Relaxed point defects in CsHf2Br9 (P2/c)

Each is one defect in a periodic cell, named by the atoms that it adds and removes. Nearby atoms may have rearranged, and its site needn't be the most stable one. Unless it was free, the lattice is the bulk crystal's, which may come from another functional.

Nb in place of one Hf atom (Br36Cs4Hf7Nb, charge -1, atomic moments summing to 1.7 μB), loosely relaxed in r2SCAN+rVV10:
48
Lattice="9.9383 -6.6605 0.0498 9.9383 6.6605 0.0498 4.8796 0 11.9964" pbc="T T T"
Br 6.761 -3.989 0.565
Br 6.757 2.707 0.608
Br 11.684 0.541 0.704
Br 1.751 0.554 0.666
Hf 12.484 -1.653 1.644
Hf 12.495 5.024 1.646
Br 10.201 -2.663 1.901
Br 5.067 -0.603 1.881
Br 14.986 -0.619 1.925
Br 10.212 4.007 1.901
Cs 8.671 0.608 3.036
Br 13.654 3.006 3.049
Br 13.623 -3.656 3.071
Cs 18.62 0.656 3.146
Br 7.138 -2.654 4.169
Br 17.061 -2.658 4.217
Br 12.272 -0.606 4.182
Br 12.295 6.048 4.19
Hf 4.854 -1.648 4.425
Hf 14.782 -1.637 4.477
Br 5.657 0.546 5.362
Br 15.571 0.563 5.386
Br 10.572 -3.976 5.478
Br 10.59 2.704 5.453
Br 14.162 -2.692 6.633
Br 14.18 3.929 6.622
Br 9.166 -0.551 6.683
Br 19.066 -0.562 6.695
Hf 9.963 1.64 7.612
Nb 19.972 1.638 7.787
Br 12.518 -6.133 7.879
Br 12.474 0.604 7.907
Br 7.68 2.645 7.865
Br 17.61 2.688 7.969
Cs 6.103 -0.633 9.022
Cs 16.215 -0.563 8.975
Br 11.113 3.648 9.028
Br 11.133 -2.92 9.068
Br 14.514 -3.996 10.143
Br 9.754 0.607 10.156
Br 14.545 2.656 10.195
Hf 12.175 -5.009 10.308
Br 19.662 0.531 10.26
Hf 12.266 1.641 10.444
Br 13.074 -0.545 11.377
Br 23.009 -0.518 11.413
Br 17.975 -2.731 11.487
Br 17.997 3.957 11.491

Nb in place of one Hf atom (Br36Cs4Hf7Nb, charge -2, atomic moments summing to 0.9 μB), loosely relaxed in r2SCAN+rVV10:
48
Lattice="9.9383 -6.6605 0.0498 9.9383 6.6605 0.0498 4.8796 0 11.9964" pbc="T T T"
Br 6.726 -3.997 0.503
Br 6.764 2.707 0.601
Br 11.674 0.546 0.713
Br 1.745 0.563 0.677
Hf 12.484 -1.651 1.65
Hf 12.502 5.033 1.664
Br 10.197 -2.65 1.911
Br 5.073 -0.592 1.859
Br 14.983 -0.617 1.913
Br 10.211 4.011 1.914
Cs 8.665 0.604 3.035
Br 13.657 2.998 3.037
Br 13.627 -3.651 3.07
Cs 18.616 0.705 3.106
Br 7.137 -2.653 4.144
Br 17.076 -2.648 4.199
Br 12.28 -0.596 4.183
Br 12.293 6.046 4.195
Hf 4.845 -1.646 4.384
Hf 14.792 -1.628 4.464
Br 5.665 0.553 5.326
Br 15.59 0.571 5.378
Br 10.586 2.704 5.442
Br 10.58 -3.977 5.501
Br 14.172 -2.686 6.614
Br 14.203 3.922 6.594
Br 9.164 -0.551 6.683
Br 19.078 -0.541 6.704
Hf 9.957 1.641 7.607
Br 12.553 -6.195 7.792
Br 12.473 0.612 7.895
Nb 20.06 1.639 7.897
Br 7.681 2.649 7.873
Br 17.65 2.693 8.022
Br 11.136 -2.821 9.021
Cs 6.043 -0.61 9.041
Cs 16.246 -0.577 8.958
Br 11.118 3.641 9.021
Br 14.496 -3.996 10.083
Br 9.765 0.609 10.149
Hf 12.07 -5.017 10.159
Br 14.56 2.644 10.181
Br 19.617 0.441 10.28
Hf 12.279 1.641 10.434
Br 13.072 -0.549 11.367
Br 22.999 -0.525 11.361
Br 17.957 -2.757 11.503
Br 17.994 3.97 11.501

Nb in place of one Hf atom (Br36Cs4Hf7Nb, atomic moments summing to 0.9 μB), loosely relaxed in r2SCAN+rVV10:
48
Lattice="9.9383 -6.6605 0.0498 9.9383 6.6605 0.0498 4.8796 0 11.9964" pbc="T T T"
Br 6.706 -3.961 0.563
Br 6.762 2.717 0.61
Br 1.756 0.544 0.655
Br 11.691 0.534 0.716
Hf 12.499 5.011 1.638
Hf 12.497 -1.654 1.658
Br 10.215 -2.676 1.923
Br 5.064 -0.611 1.885
Br 14.997 -0.609 1.946
Br 10.214 3.999 1.884
Cs 8.669 0.619 3.034
Cs 18.591 0.631 3.05
Br 13.649 -3.66 3.074
Br 13.645 3.002 3.059
Br 7.138 -2.672 4.176
Br 17.079 -2.657 4.241
Br 12.288 -0.609 4.197
Br 12.286 6.047 4.182
Hf 4.854 -1.651 4.428
Hf 14.794 -1.645 4.49
Br 5.654 0.542 5.363
Br 15.593 0.543 5.431
Br 10.663 -3.963 5.5
Br 10.597 2.719 5.457
Br 14.165 -2.715 6.643
Br 14.181 3.943 6.638
Br 9.155 -0.536 6.677
Br 19.104 -0.513 6.689
Hf 9.97 1.654 7.612
Nb 19.947 1.647 7.695
Br 12.465 -6.092 7.876
Br 12.467 0.604 7.91
Br 7.692 2.681 7.865
Br 17.66 2.656 7.924
Br 11.082 -2.974 9.018
Cs 6.138 -0.599 9.029
Br 11.121 3.657 9.03
Cs 16.095 -0.63 9.056
Br 14.502 -3.99 10.162
Br 9.75 0.618 10.157
Br 19.66 0.57 10.178
Br 14.55 2.647 10.193
Hf 12.203 -5.012 10.379
Hf 12.26 1.645 10.451
Br 13.052 -0.549 11.389
Br 22.971 -0.541 11.396
Br 17.995 -2.722 11.497
Br 17.998 3.947 11.475
